Relaxed structures from a DFT study of N2 adsorbed on Si-terminated Mo5Si3(110)

They can include metastable forms and reference structures, such as a clean host or a free molecule. Learned potentials proposed many of the starting structures, and made any amorphous part.

A slab (Mo30N2Si24), relaxed in rev-vdW-DF2 with the first 21 atoms held:
56
Lattice="10.0396 0 0 -0.743 10.012 0 0 0 22.5" pbc="T T F"
Si 9.141 0.834 6
Si 7.344 2.503 6
Si 5.547 4.172 6
Si 3.75 5.84 6
Si 1.953 7.509 6
Si 0.156 9.178 6
Mo 6.842 0.161 7.01
Mo 1.4 1.508 7.01
Mo 3.248 3.498 7.01
Mo 7.846 4.845 7.01
Mo -0.346 6.835 7.01
Mo 4.251 8.183 7.01
Si 4.121 0.834 7.129
Si 0.527 4.172 7.129
Si 6.973 7.509 7.129
Mo 8.93 2.409 8.058
Mo 5.758 2.597 8.058
Mo 5.335 5.746 8.058
Mo 2.164 5.935 8.058
Mo 1.741 9.083 8.058
Mo 8.61 9.272 8.058
Mo 5.005 0.015 9.421
Si 0.774 0.834 9.371
Si 7.465 0.834 9.377
Mo 3.239 1.656 9.448
Mo 1.412 3.352 9.448
Si 3.862 4.159 9.395
Si 7.218 4.171 9.374
Mo -0.355 4.992 9.421
Mo 7.853 6.687 9.432
Si 0.279 7.506 9.377
Si 3.626 7.507 9.374
Mo 6.088 8.326 9.432
Mo 8.94 2.429 10.726
Mo 5.727 2.601 10.733
Mo 5.339 5.749 10.717
Mo 2.171 5.904 10.733
Mo 1.761 9.095 10.726
Mo 8.589 9.25 10.718
Mo 6.84 0.164 11.733
Mo 1.36 1.464 11.718
Mo 7.87 4.856 11.724
Mo -0.342 6.833 11.733
Mo 4.261 8.207 11.724
Si 4.146 0.815 11.815
Si 0.507 4.194 11.815
Si 6.971 7.507 11.847
Mo 3.244 3.493 11.947
Si 7.332 2.5 12.746
Si 1.951 7.496 12.746
Si 9.135 0.83 12.761
Si 5.602 4.208 12.768
Si 3.783 5.898 12.768
Si 0.152 9.171 12.761
N 2.825 3.042 13.926
N 2.634 2.837 15.011

A slab (Mo30N2Si24), relaxed in rev-vdW-DF2 with the first 21 atoms held:
56
Lattice="10.0396 0 0 -0.743 10.012 0 0 0 22.5" pbc="T T F"
Si 9.141 0.834 6
Si 7.344 2.503 6
Si 5.547 4.172 6
Si 3.75 5.84 6
Si 1.953 7.509 6
Si 0.156 9.178 6
Mo 6.842 0.161 7.01
Mo 1.4 1.508 7.01
Mo 3.248 3.498 7.01
Mo 7.846 4.845 7.01
Mo -0.346 6.835 7.01
Mo 4.251 8.183 7.01
Si 4.121 0.834 7.129
Si 0.527 4.172 7.129
Si 6.973 7.509 7.129
Mo 8.93 2.409 8.058
Mo 5.758 2.597 8.058
Mo 5.335 5.746 8.058
Mo 2.164 5.935 8.058
Mo 1.741 9.083 8.058
Mo 8.61 9.272 8.058
Mo 5.001 0.013 9.427
Si 0.767 0.835 9.378
Si 7.473 0.837 9.376
Mo 3.237 1.651 9.427
Mo 1.411 3.344 9.403
Si 3.875 4.177 9.376
Si 7.226 4.178 9.388
Si 0.272 7.501 9.383
Si 3.627 7.502 9.378
Mo 6.082 8.33 9.403
Mo -0.361 4.992 9.46
Mo 7.857 6.684 9.46
Mo 5.747 2.585 10.716
Mo 2.14 5.936 10.736
Mo 1.737 9.078 10.72
Mo 8.613 9.248 10.736
Mo 8.913 2.45 10.761
Mo 5.378 5.733 10.761
Mo 6.827 0.151 11.714
Mo 1.4 1.502 11.724
Mo 3.239 3.482 11.714
Mo 4.245 8.181 11.724
Si 4.113 0.825 11.843
Si 0.617 4.098 11.77
Si 6.892 7.593 11.769
Mo 7.788 4.783 11.879
Mo -0.349 6.832 11.884
Si 9.137 0.827 12.742
Si 3.743 5.836 12.742
Si 7.288 2.431 12.811
Si 5.48 4.111 12.811
Si 1.981 7.524 12.785
Si 0.169 9.207 12.785
N 8.871 5.95 13.485
N 8.252 5.283 14.207

A slab (Mo30N2Si24), relaxed in rev-vdW-DF2 with the first 21 atoms held:
56
Lattice="10.0396 0 0 -0.743 10.012 0 0 0 22.5" pbc="T T F"
Si 9.141 0.834 6
Si 7.344 2.503 6
Si 5.547 4.172 6
Si 3.75 5.84 6
Si 1.953 7.509 6
Si 0.156 9.178 6
Mo 6.842 0.161 7.01
Mo 1.4 1.508 7.01
Mo 3.248 3.498 7.01
Mo 7.846 4.845 7.01
Mo -0.346 6.835 7.01
Mo 4.251 8.183 7.01
Si 4.121 0.834 7.129
Si 0.527 4.172 7.129
Si 6.973 7.509 7.129
Mo 8.93 2.409 8.058
Mo 5.758 2.597 8.058
Mo 5.335 5.746 8.058
Mo 2.164 5.935 8.058
Mo 1.741 9.083 8.058
Mo 8.61 9.272 8.058
Mo 5.002 0.016 9.433
Si 0.776 0.836 9.376
Si 7.467 0.833 9.377
Mo 3.24 1.652 9.433
Mo 1.408 3.353 9.431
Si 3.872 4.17 9.377
Si 7.221 4.173 9.376
Mo -0.354 4.99 9.431
Mo 7.853 6.691 9.433
Si 0.278 7.508 9.377
Si 3.627 7.51 9.377
Mo 6.091 8.327 9.433
Mo 8.946 2.427 10.724
Mo 5.741 2.579 10.723
Mo 5.352 5.765 10.723
Mo 2.147 5.917 10.723
Mo 1.759 9.102 10.723
Mo 8.592 9.254 10.723
Mo 6.841 0.159 11.735
Mo 1.403 1.51 11.733
Mo 3.246 3.495 11.734
Mo 7.847 4.848 11.733
Mo -0.349 6.833 11.734
Mo 4.253 8.184 11.736
Si 0.528 4.173 11.845
Si 4.121 0.834 11.852
Si 6.972 7.509 11.852
Si 9.142 0.835 12.754
Si 7.344 2.504 12.754
Si 5.547 4.172 12.753
Si 3.749 5.839 12.753
Si 1.952 7.508 12.753
Si 0.156 9.178 12.753
N 0.581 4.291 15.504
N -0.158 3.529 15.797

A slab (Mo30N2Si24), relaxed in rev-vdW-DF2 with the first 21 atoms held:
56
Lattice="10.0396 0 0 -0.743 10.012 0 0 0 22.5" pbc="T T F"
Si 9.141 0.834 6
Si 7.344 2.503 6
Si 5.547 4.172 6
Si 3.75 5.84 6
Si 1.953 7.509 6
Si 0.156 9.178 6
Mo 6.842 0.161 7.01
Mo 1.4 1.508 7.01
Mo 3.248 3.498 7.01
Mo 7.846 4.845 7.01
Mo -0.346 6.835 7.01
Mo 4.251 8.183 7.01
Si 4.121 0.834 7.129
Si 0.527 4.172 7.129
Si 6.973 7.509 7.129
Mo 8.93 2.409 8.058
Mo 5.758 2.597 8.058
Mo 5.335 5.746 8.058
Mo 2.164 5.935 8.058
Mo 1.741 9.083 8.058
Mo 8.61 9.272 8.058
Mo 5.006 0.018 9.432
Si 0.775 0.838 9.377
Si 7.468 0.837 9.374
Mo 3.242 1.656 9.432
Mo 1.409 3.351 9.421
Si 3.876 4.172 9.374
Si 7.232 4.184 9.395
Mo -0.357 4.992 9.448
Mo 7.855 6.688 9.448
Si 0.28 7.51 9.371
Si 3.629 7.51 9.377
Mo 6.089 8.328 9.421
Mo 8.923 2.439 10.733
Mo 5.756 2.594 10.717
Mo 5.367 5.742 10.733
Mo 2.154 5.915 10.727
Mo 1.762 9.105 10.718
Mo 8.59 9.26 10.727
Mo 6.833 0.136 11.724
Mo 1.397 1.51 11.733
Mo 3.224 3.487 11.724
Mo -0.306 6.879 11.718
Mo 4.253 8.18 11.733
Si 4.123 0.836 11.847
Si 0.548 4.149 11.815
Si 6.948 7.528 11.815
Mo 7.85 4.85 11.947
Si 9.143 0.847 12.746
Si 3.762 5.844 12.746
Si 7.312 2.446 12.767
Si 5.492 4.135 12.767
Si 1.959 7.513 12.761
Si 0.159 9.185 12.761
N 8.271 5.303 13.925
N 8.461 5.508 15.011
